Relaxed structures: AlAs0.25P0.75/AlAs0.75P0.25 on AlAs0.625P0.375(001)

Each layer is strained to the substrate's lattice, and an alloy is one quasirandom cell.

Bulk AlAs0.75P0.25, strained in its (001) plane (16 Al, 12 As and 4 P atoms), relaxed in r2SCAN+rVV10:
32
Lattice="7.9055 0 0 0 7.9055 0 0 0 11.272" pbc="T T T"
Al 3.961 0 0.694
Al 4 3.953 0.73
Al 7.857 3.959 0.739
Al 7.897 7.9 0.702
As 1.982 3.962 2.124
P 5.922 3.962 2.126
As 1.983 7.896 2.127
As 5.923 7.897 2.128
Al 1.979 1.979 3.544
Al 5.926 2.019 3.49
Al 5.889 5.888 3.527
Al 2.02 5.926 3.581
As 3.974 1.982 4.946
As 7.883 1.983 4.944
P 3.976 5.922 4.944
As 7.885 5.923 4.941
Al 3.997 3.994 6.338
Al 4.004 7.863 6.329
Al 7.861 3.955 6.375
Al 7.855 7.903 6.366
As 1.985 3.959 7.734
P 5.92 3.96 7.739
As 1.985 7.899 7.734
P 5.92 7.899 7.739
Al 5.922 1.976 9.077
Al 5.929 5.929 9.086
Al 1.982 1.983 9.159
Al 1.976 5.923 9.168
As 3.976 1.985 10.555
As 7.881 1.986 10.555
As 3.977 5.92 10.555
As 7.881 5.92 10.556

A superlattice of the two layers (48 Al, 24 As and 24 P atoms), relaxed in r2SCAN:
96
Lattice="7.9055 0 0 0 7.9055 0 0 0 33.2078" pbc="T T T"
Al 4.004 7.854 0.648
Al 3.955 4.003 0.702
Al 7.852 7.903 0.702
Al 7.904 3.956 0.756
As 1.994 7.893 2.043
P 1.995 3.968 2.065
P 5.911 3.967 2.069
P 5.909 7.891 2.066
Al 2.03 2.014 3.414
Al 5.876 1.978 3.387
Al 5.924 5.927 3.426
Al 1.981 5.894 3.454
P 3.959 1.982 4.795
As 7.899 1.981 4.771
P 3.958 5.924 4.777
P 7.899 5.924 4.769
Al 3.958 3.965 6.126
Al 0 7.857 6.145
Al 3.952 7.893 6.119
Al 7.901 4 6.152
P 1.982 3.976 7.471
P 5.923 3.976 7.47
P 1.982 7.882 7.47
P 5.923 7.882 7.469
Al 1.976 1.976 8.769
Al 5.93 1.981 8.761
Al 1.981 5.93 8.848
Al 5.924 5.924 8.84
As 3.958 1.983 10.19
As 7.9 1.982 10.191
P 3.958 5.923 10.184
P 7.9 5.923 10.186
Al 3.955 4.004 11.579
Al 7.903 3.998 11.586
Al 3.99 7.855 11.553
Al 7.867 7.861 11.56
P 1.982 3.977 12.921
P 5.924 3.975 12.922
As 1.98 7.885 12.945
P 5.924 7.883 12.929
Al 5.892 1.981 14.234
Al 2.016 2.031 14.281
Al 1.977 5.877 14.342
Al 5.927 5.924 14.294
P 3.968 1.995 15.633
As 7.892 1.994 15.653
P 3.967 5.911 15.65
P 7.891 5.91 15.653
Al 3.952 0.001 16.952
Al 4 3.953 17.007
Al 0.002 7.857 17.006
Al 7.857 4 17.06
As 1.994 3.968 18.42
P 5.91 3.969 18.42
As 1.995 7.89 18.417
As 5.911 7.891 18.401
Al 1.98 1.977 19.828
Al 5.925 2.015 19.768
Al 5.877 5.893 19.818
Al 2.031 5.927 19.877
As 3.975 1.98 21.231
As 7.882 1.981 21.224
P 3.977 5.924 21.247
As 7.884 5.925 21.222
Al 3.998 3.99 22.629
Al 4.003 7.867 22.623
Al 7.86 3.955 22.657
Al 7.855 7.903 22.65
As 1.983 3.958 24.022
P 5.922 3.958 24.027
As 1.983 7.9 24.023
P 5.922 7.9 24.026
Al 1.981 1.982 25.448
Al 5.923 1.976 25.366
Al 5.929 5.929 25.373
Al 1.976 5.924 25.455
As 3.978 1.983 26.842
As 7.881 1.983 26.843
As 3.978 5.922 26.843
As 7.88 5.922 26.843
Al 3.966 0 28.258
Al 4 3.952 28.286
Al 7.857 3.959 28.293
Al 7.893 7.9 28.265
As 1.981 3.96 29.676
P 5.924 3.96 29.679
As 1.982 7.898 29.683
As 5.925 7.899 29.704
Al 1.977 1.98 31.101
Al 5.928 2.031 31.06
Al 2.016 5.925 31.129
Al 5.892 5.876 31.088
As 3.967 1.994 32.506
As 7.89 1.995 32.51
P 3.969 5.91 32.487
As 7.892 5.911 32.504
